Relaxed crystal structures

KMgCl3 (Pm-3m), relaxed in HSE06:
{"group": "Pm-3m", "cell": {"a": 4.986}, "sites": [["K", "1a", 0, 0, 0], ["Mg", "1b", 0.5, 0.5, 0.5], ["Cl", "3c", 0, 0.5, 0.5]]}

KCaCl3 (Pm-3m), relaxed in HSE06:
{"group": "Pm-3m", "cell": {"a": 5.379}, "sites": [["K", "1a", 0, 0, 0], ["Ca", "1b", 0.5, 0.5, 0.5], ["Cl", "3c", 0, 0.5, 0.5]]}

KClO3 (R3m), relaxed in HSE06:
{"group": "R3m", "cell": {"a": 5.764, "c": 9.109}, "sites": [["K", "3a", 0, 0, 0], ["Cl", "3a", 0, 0, 0.4991], ["O", "9b", 0.1375, 0.275, 0.4378]]}

KCaCl3 (R3m), relaxed in HSE06:
{"group": "R3m", "cell": {"a": 7.581, "c": 9.523}, "sites": [["K", "3a", 0, 0, 0.04], ["Ca", "3a", 0, 0, 0.4832], ["Cl", "9b", 0.1626, 0.3252, 0.3063]]}

KBaCl3 (P3m1), relaxed in HSE06:
{"group": "P3m1", "cell": {"a": 5.32, "c": 6.502}, "sites": [["Ba", "1b", "1/3", "2/3", 0.24], ["K", "1c", "2/3", "1/3", 0.8059], ["Cl", "1a", 0, 0, 0.0666], ["Cl", "1b", "1/3", "2/3", 0.7237], ["Cl", "1c", "2/3", "1/3", 0.3347]]}

KBeCl3 (R3m), relaxed in HSE06:
{"group": "R3m", "cell": {"a": 6.885, "c": 10.726}, "sites": [["K", "3a", 0, 0, 0], ["Be", "3a", 0, 0, 0.4358], ["Cl", "9b", 0.16, 0.32, 0.4254]]}

KBeCl3 (R32), relaxed in HSE06:
{"group": "R32", "cell": {"a": 6.793, "c": 12.344}, "sites": [["K", "3a", 0, 0, 0], ["Be", "3b", 0, 0, 0.5], ["Cl", "9e", 0.2822, 0, 0.5]]}

KSrCl3 (P3m1), relaxed in HSE06:
{"group": "P3m1", "cell": {"a": 4.89, "c": 7.56}, "sites": [["Sr", "1b", "1/3", "2/3", 0.24], ["K", "1c", "2/3", "1/3", 0.7605], ["Cl", "1a", 0, 0, 0.034], ["Cl", "1b", "1/3", "2/3", 0.6202], ["Cl", "1c", "2/3", "1/3", 0.3195]]}

KNO3 (R3m), relaxed in HSE06:
{"group": "R3m", "cell": {"a": 5.471, "c": 9.348}, "sites": [["K", "3a", 0, 0, 0], ["N", "3a", 0, 0, 0.4452], ["O", "9b", 0.1311, 0.2622, 0.4439]]}
